Relaxed point defects in HgCaMo2O8 (P-1)

Each is one defect in a periodic cell, named by the atoms that it adds and removes. Nearby atoms may have rearranged, and its site needn't be the most stable one. Unless it was free, the lattice is the bulk crystal's, which may come from another functional.

One interstitial H atom (Ca6HHg6Mo12O48, charge -1), loosely relaxed in r2SCAN+rVV10:
73
Lattice="7.3548 3.6915 -5.6375 -7.3785 -3.6725 -5.6556 -7.3667 7.3642 -0.0278" pbc="T T T"
O -4.358 5.083 -10.87
Mo -2.767 4.801 -10.104
Hg -2.729 0.707 -10.04
Ca -6.49 4.604 -9.891
Mo 0.962 0.919 -9.828
H -2.948 2.428 -9.325
O -6.114 2.385 -8.989
O -6.868 6.804 -8.966
O 1.261 2.407 -8.876
O -3.098 3.395 -8.932
O -9.818 5.827 -8.874
O -2.447 6.076 -8.933
O -4.419 7.862 -8.081
O -7.964 4.153 -7.954
O -5.04 5.013 -7.983
O -4.305 0.5 -7.912
O -1.171 1.397 -7.886
O -0.538 4.249 -7.939
Hg -4.59 2.744 -7.063
Ca -0.951 6.431 -7.075
Ca -8.334 6.471 -7.076
Mo -4.614 -0.956 -6.989
Mo -8.211 2.716 -6.977
Hg 2.732 2.75 -7.018
Mo -4.704 6.455 -7.028
Mo -0.932 2.84 -6.938
O 5.079 2.818 -6.16
O 1.252 6.828 -6.157
O -3.112 -1.285 -6.066
O -6.707 2.357 -6.094
O -2.492 3.125 -6.067
O -3.197 6.222 -6.104
O -6.169 6.84 -6.097
O -6.048 -0.588 -6.024
O -9.699 2.871 -5.954
O 0.485 2.487 -5.924
O -7.708 -2.453 -5.283
O 2.23 4.348 -5.341
O -7.879 4.808 -5.3
O -8.573 0.595 -5.2
O -12.311 4.261 -5.223
O -5.061 4.398 -5.243
O -0.624 4.924 -5.209
O -1.265 7.831 -5.168
O -4.267 8.603 -5.208
O -1.345 0.615 -5.144
O -4.188 1.191 -5.095
Mo 0.867 4.591 -4.261
Mo -2.778 8.169 -4.3
Ca -6.406 0.876 -4.184
Ca 0.902 0.946 -4.193
Hg -10.158 4.632 -4.249
Mo -6.49 4.582 -4.217
Hg -2.796 4.604 -4.237
Mo -2.748 0.933 -4.115
O -6.745 3.069 -3.306
O -6.297 6.099 -3.285
O -3.145 6.746 -3.274
O -2.428 2.43 -3.194
O 0.613 3.157 -3.24
O -3.013 -0.555 -3.149
O -8.536 4.873 -2.554
O -4.439 4.285 -2.549
O -0.643 0.58 -2.385
O -4.837 1.322 -2.397
O 2.373 1.294 -2.345
O -1.164 4.987 -2.336
Mo -8.228 6.369 -1.586
Mo -4.652 2.846 -1.49
Hg -4.618 6.481 -1.455
Ca -0.888 2.754 -1.373
O -3.2 2.791 -0.504
O -6.854 6.032 -0.537

One interstitial H atom (Ca16HHg16Mo32O128, charge +1), loosely relaxed in r2SCAN+rVV10:
193
Lattice="-0.0001 14.7282 -0.025 -14.7333 0.0001 -0.0306 -7.343 7.3451 11.2652" pbc="T T T"
O -4.991 0.607 0.396
O -7.881 1.246 0.397
O -0.631 1.278 0.431
O -8.699 4.243 0.433
O -1.29 4.254 0.424
O -11.601 4.839 0.409
O -4.215 4.905 0.429
O -12.357 7.996 0.36
O -5.002 7.97 0.372
O -7.909 8.611 0.378
O -0.501 8.608 0.4
O -8.685 11.65 0.403
O -1.292 11.67 0.416
O -4.215 12.272 0.431
O -11.646 12.48 0.458
O -12.173 15.066 0.505
H -12.002 14.083 0.687
Mo -13.884 0.887 1.274
Mo -10.135 12.017 1.349
Hg -2.82 0.931 1.416
Hg -10.014 0.974 1.437
Ca -13.81 4.568 1.355
Mo -10.143 4.586 1.397
Ca -6.445 4.588 1.38
Mo -2.749 4.596 1.382
Mo -13.804 8.27 1.364
Hg -10.13 8.31 1.362
Mo -6.459 8.271 1.356
Hg -2.763 8.286 1.38
Ca -13.84 11.933 1.365
Ca -6.444 11.955 1.37
Mo -2.752 11.972 1.388
Mo -6.439 15.634 1.363
O -13.511 2.275 2.253
O -6.128 2.369 2.343
O -14.125 6.802 2.306
O -6.785 6.822 2.324
O -13.493 9.743 2.315
O -6.143 9.727 2.32
O -10.477 10.571 2.317
O -14.211 14.248 2.275
O -6.769 14.183 2.324
O -10.434 3.127 2.392
O -3.055 3.149 2.381
O -9.818 6.038 2.361
O -2.412 6.034 2.364
O -3.045 10.513 2.368
O -9.751 13.412 2.358
O -2.439 13.414 2.376
O -15.293 4.178 3.219
O -12.293 4.964 3.19
O -4.924 4.992 3.205
O -11.666 7.893 3.176
O -4.297 7.889 3.192
O -15.932 8.669 3.207
O -8.606 8.681 3.227
O -15.317 11.59 3.226
O -7.946 11.573 3.242
O -4.93 12.347 3.215
O -12.316 12.439 3.19
O -4.31 15.257 3.212
O -15.979 16.033 3.24
O -7.953 4.212 3.258
O -11.623 15.262 3.268
O -8.555 16.029 3.263
Ca -15.637 6.434 4.164
Mo -11.962 6.427 4.155
Ca -8.283 6.448 4.19
Mo -4.598 6.435 4.184
Mo -15.635 10.125 4.182
Hg -11.959 10.124 4.181
Mo -8.269 10.125 4.208
Hg -4.593 10.106 4.189
Ca -15.668 13.808 4.203
Mo -11.956 13.817 4.243
Ca -8.267 13.796 4.217
Mo -4.604 13.793 4.192
Mo -15.645 17.485 4.194
Hg -11.948 17.466 4.202
Mo -8.26 17.501 4.219
Hg -4.587 17.477 4.19
O -17.863 6.132 5.105
O -10.51 6.127 5.127
O -13.408 6.757 5.124
O -6.054 6.757 5.148
O -17.879 13.492 5.129
O -14.178 17.137 5.142
O -14.186 9.802 5.161
O -6.825 9.777 5.187
O -17.094 10.414 5.165
O -9.739 10.426 5.17
O -10.476 13.47 5.174
O -13.445 14.143 5.154
O -6.053 14.118 5.157
O -6.813 17.174 5.198
O -17.106 17.795 5.172
O -9.721 17.781 5.198
O -12.342 4.278 6.021
O -4.983 4.289 6.025
O -15.236 4.901 5.994
O -7.896 4.907 6.029
O -16.01 7.97 6.005
O -4.201 8.571 6.047
O -12.356 11.671 5.984
O -7.861 12.245 6.039
O -15.261 12.278 6.015
O -8.665 7.943 6.052
O -11.57 8.571 6.052
O -4.975 11.628 6.051
O -16.035 15.316 6.05
O -8.646 15.307 6.072
O -11.565 15.911 6.069
O -4.208 15.938 6.079
Hg -17.461 4.589 6.978
Mo -13.802 4.574 6.997
Hg -10.116 4.6 7.033
Mo -6.445 4.567 7
Mo -17.463 8.288 6.965
Ca -13.789 8.262 6.993
Mo -10.115 8.263 7.019
Ca -6.439 8.257 7.003
Mo -13.808 11.949 6.985
Mo -6.428 11.923 7.037
Hg -17.492 11.962 7.002
Hg -10.12 11.958 7.012
Mo -17.488 15.63 7.017
Ca -13.802 15.627 7.009
Mo -10.099 15.632 7.036
Ca -6.427 15.618 7.02
O -17.721 6.805 7.926
O -14.12 10.493 7.946
O -14.13 17.851 7.937
O -13.497 6.038 7.955
O -6.147 6.04 7.957
O -10.41 6.799 8.001
O -17.16 9.727 7.969
O -9.791 9.713 7.993
O -6.731 10.467 8.019
O -13.502 13.402 7.958
O -6.118 13.398 7.976
O -17.79 14.164 7.995
O -10.393 14.182 8.03
O -17.171 17.072 8.003
O -9.781 17.085 8.007
O -6.757 17.853 7.957
O -19.599 8.595 8.784
O -12.277 8.66 8.831
O -11.654 11.569 8.824
O -19.651 16.011 8.829
O -12.274 16.029 8.837
O -19.023 18.919 8.762
O -11.647 18.927 8.828
O -15.93 19.696 8.837
O -15.293 7.894 8.86
O -7.951 7.895 8.889
O -19.062 11.542 8.864
O -15.956 12.331 8.876
O -8.557 12.331 8.867
O -15.318 15.247 8.871
O -7.92 15.249 8.896
O -8.524 19.715 8.911
Hg -19.272 6.366 9.631
Mo -15.608 6.433 9.817
Hg -11.952 6.414 9.827
Mo -19.294 10.038 9.781
Ca -15.618 10.109 9.807
Mo -11.959 10.11 9.807
Ca -8.292 10.119 9.819
Hg -19.312 13.771 9.826
Mo -15.646 13.794 9.834
Hg -11.951 13.777 9.828
Mo -8.245 13.786 9.842
Mo -19.334 17.476 9.773
Ca -15.635 17.484 9.811
Mo -11.947 17.47 9.817
Ca -8.268 17.478 9.834
Mo -8.257 6.459 9.88
O -17.844 9.716 10.726
O -20.766 17.854 10.742
O -10.503 9.809 10.774
O -13.408 10.436 10.775
O -21.532 13.427 10.789
O -14.207 13.457 10.817
O -17.104 14.087 10.825
O -9.694 14.081 10.834
O -10.486 17.17 10.786
O -17.894 17.255 10.783
O -13.404 17.8 10.772
O -14.171 20.825 10.787
O -17.057 21.452 10.779
O -9.73 21.478 10.805
O -20.716 10.139 10.864
O -21.535 20.986 10.859

One interstitial H atom (Ca6HHg6Mo12O48, charge +1), loosely relaxed in HSE06:
73
Lattice="7.3548 3.6915 -5.6375 -7.3785 -3.6725 -5.6556 -7.3667 7.3642 -0.0278" pbc="T T T"
O -0.662 1.327 -10.849
O -4.28 5.186 -10.811
Mo 0.822 0.917 -10.007
Hg -2.845 0.988 -9.861
Ca -6.465 4.602 -9.9
Mo -2.794 4.675 -9.934
O 1.189 2.276 -9.026
O -3.185 3.248 -8.988
O -6.893 6.956 -9.004
O -6.15 2.407 -8.938
O -2.365 6.035 -8.932
O -9.827 6.088 -8.943
O -4.965 5.145 -8.064
O -4.384 0.544 -7.994
O -1.342 1.367 -7.959
O -0.594 4.16 -8.012
O -7.924 4.263 -8.015
O -4.246 7.917 -7.979
Mo -4.603 -0.963 -7.095
Mo -8.261 2.785 -7.118
Hg -4.611 2.796 -7.065
Ca -8.306 6.473 -7.063
Ca -0.919 6.452 -7.054
Mo -0.947 2.776 -7.005
Hg 2.74 2.764 -7.03
Mo -4.602 6.495 -7.013
O -3.166 -1.278 -6.165
O 1.328 6.861 -6.175
O -6.857 2.399 -6.126
O 0.523 2.4 -6.101
O -9.678 3.068 -6.131
O -2.407 3.13 -6.054
O 4.98 3.119 -6.065
O -3.131 6.129 -6.095
O -6.084 6.825 -6.121
O -6.011 -0.866 -6.026
O -5.057 4.328 -5.297
O -8.719 0.581 -5.228
O -1.375 0.619 -5.171
O -4.246 1.185 -5.175
O -7.894 4.938 -5.203
O -0.442 4.912 -5.237
O -1.283 8.036 -5.225
O -4.192 8.579 -5.21
O -12.183 4.044 -5.109
O 2.367 4.288 -5.147
H -12.002 3.059 -4.951
Ca -6.477 0.894 -4.265
Mo -6.447 4.6 -4.259
Hg -2.738 4.625 -4.277
Mo -2.731 8.329 -4.269
Mo -2.81 0.908 -4.206
Ca 0.899 0.927 -4.24
Mo 0.927 4.595 -4.186
Hg -10.023 4.662 -4.194
O -6.748 3.142 -3.318
O -6.143 6.069 -3.327
O -2.968 6.872 -3.3
O -3.097 -0.554 -3.248
O -2.521 2.339 -3.225
O 0.591 3.139 -3.243
O -4.325 4.222 -2.529
O -0.626 0.544 -2.357
O -4.982 1.264 -2.381
O 2.474 1.282 -2.426
O -1.204 5.007 -2.428
O -8.519 5.024 -2.322
Hg -4.543 6.399 -1.643
Mo -4.644 2.777 -1.53
Ca -0.973 2.789 -1.448
Mo -8.281 6.495 -1.39
O -3.251 2.572 -0.503
O -6.832 6.324 -0.376

One interstitial H atom (Ca6HHg6Mo12O48, charge -1), loosely relaxed in HSE06:
73
Lattice="7.3548 3.6915 -5.6375 -7.3785 -3.6725 -5.6556 -7.3667 7.3642 -0.0278" pbc="T T T"
O -4.332 5.09 -10.863
Mo -2.766 4.798 -10.092
Hg -2.723 0.709 -10.041
Ca -6.49 4.606 -9.896
Mo 0.971 0.917 -9.824
H -2.954 2.434 -9.332
O -6.11 2.371 -8.999
O -6.866 6.818 -8.974
O 1.271 2.391 -8.881
O -3.11 3.407 -8.945
O -9.814 5.806 -8.88
O -2.441 6.067 -8.949
O -4.403 7.849 -8.067
O -5.044 5.027 -7.971
O -4.306 0.487 -7.886
O -1.167 1.416 -7.867
O -7.959 4.134 -7.944
O -0.538 4.236 -7.926
Hg -4.592 2.742 -7.062
Ca -0.95 6.432 -7.073
Ca -8.336 6.474 -7.078
Mo -4.614 -0.958 -6.986
Mo -8.212 2.714 -6.978
Hg 2.729 2.752 -7.017
Mo -4.705 6.458 -7.032
Mo -0.93 2.842 -6.934
O 5.095 2.827 -6.184
O 1.269 6.836 -6.17
O -3.129 -1.294 -6.072
O -6.724 2.351 -6.107
O -2.481 3.135 -6.081
O -3.215 6.21 -6.117
O -6.149 6.841 -6.105
O -6.03 -0.582 -6.028
O -9.683 2.881 -5.962
O 0.471 2.476 -5.933
O -7.674 -2.447 -5.273
O 2.202 4.336 -5.336
O -7.866 4.818 -5.288
O -8.6 0.591 -5.194
O -12.318 4.246 -5.204
O -5.074 4.384 -5.227
O -0.614 4.935 -5.192
O -1.29 7.829 -5.159
O -4.245 8.61 -5.2
O -1.362 0.606 -5.128
O -4.175 1.2 -5.078
Hg -10.159 4.638 -4.251
Mo 0.862 4.595 -4.262
Mo -2.783 8.166 -4.29
Ca -6.413 0.875 -4.18
Ca 0.909 0.949 -4.192
Mo -6.492 4.583 -4.218
Hg -2.793 4.6 -4.238
Mo -2.75 0.931 -4.112
O -6.754 3.085 -3.322
O 0.611 3.175 -3.252
O -6.287 6.084 -3.3
O -3.155 6.751 -3.286
O -3.032 -0.543 -3.163
O -2.418 2.414 -3.21
O -4.425 4.28 -2.539
O -8.552 4.885 -2.55
O -0.637 0.559 -2.378
O -4.843 1.341 -2.388
O 2.369 1.305 -2.329
O -1.169 5 -2.323
Mo -8.228 6.361 -1.594
Mo -4.654 2.853 -1.499
Hg -4.619 6.485 -1.457
Ca -0.885 2.747 -1.375
O -6.866 6.028 -0.558
O -3.216 2.795 -0.526

One interstitial H atom (Ca6HHg6Mo12O48, atomic moments summing to 0.9 μB), loosely relaxed in HSE06:
73
Lattice="7.3548 3.6915 -5.6375 -7.3785 -3.6725 -5.6556 -7.3667 7.3642 -0.0278" pbc="T T T"
O -0.594 1.268 -10.797
O -4.294 5.042 -10.781
Hg -2.744 0.974 -9.941
Ca -6.52 4.577 -9.904
Mo -2.774 4.656 -9.934
Mo 0.723 0.963 -9.572
O -6.131 2.376 -8.99
O 1.377 2.496 -8.928
O -3.021 3.23 -8.941
O -9.866 6.023 -8.908
O -2.42 6.031 -8.92
O -6.885 6.696 -8.935
O -4.227 0.59 -8.079
O -0.96 1.368 -8.118
O -8.015 4.162 -8.023
O -0.497 4.271 -7.971
O -4.97 4.99 -8.019
O -4.376 7.825 -8.012
Mo -4.609 -0.891 -7.159
Hg -4.608 2.766 -7.11
Mo -0.843 2.822 -7.071
Hg 2.788 2.785 -7.062
Ca -8.324 6.406 -7.087
Ca -0.946 6.492 -7.075
Mo -8.311 2.747 -7.037
Mo -4.653 6.401 -7.025
O -6.006 -0.586 -6.166
O -2.329 3.061 -6.176
O 1.288 6.813 -6.155
O -3.23 -1.262 -6.147
O -6.841 2.445 -6.106
O -9.768 3.045 -6.081
O 4.985 3.084 -6.114
O -3.167 6.117 -6.112
O -6.101 6.75 -6.084
O 0.524 2.495 -6.026
O -5.018 4.313 -5.269
O 2.376 4.335 -5.258
O -7.929 4.897 -5.265
O -8.666 0.638 -5.224
O -1.341 0.598 -5.249
O -4.184 1.278 -5.203
O -0.524 4.938 -5.214
O -1.357 7.961 -5.193
O -4.229 8.594 -5.212
O -12.38 4.055 -5.04
H -12.181 3.145 -4.75
Ca -6.404 0.941 -4.277
Mo -2.743 0.968 -4.255
Mo -6.477 4.599 -4.31
Hg -2.756 4.617 -4.26
Mo 0.933 4.607 -4.276
Ca 0.899 0.923 -4.243
Hg -10.153 4.668 -4.246
Mo -2.795 8.278 -4.244
O -3.04 -0.471 -3.281
O -2.365 2.412 -3.318
O -6.777 3.177 -3.332
O 0.664 3.186 -3.275
O -6.208 6.044 -3.349
O -3.104 6.826 -3.287
O -4.317 4.261 -2.455
O -0.584 0.548 -2.38
O 2.412 1.31 -2.413
O -4.869 1.395 -2.444
O -8.654 4.998 -2.423
O -1.22 4.988 -2.352
Mo -4.621 2.826 -1.469
Mo -8.295 6.455 -1.481
Hg -4.646 6.462 -1.519
Ca -0.894 2.745 -1.383
O -3.18 2.598 -0.496
O -6.881 6.06 -0.538
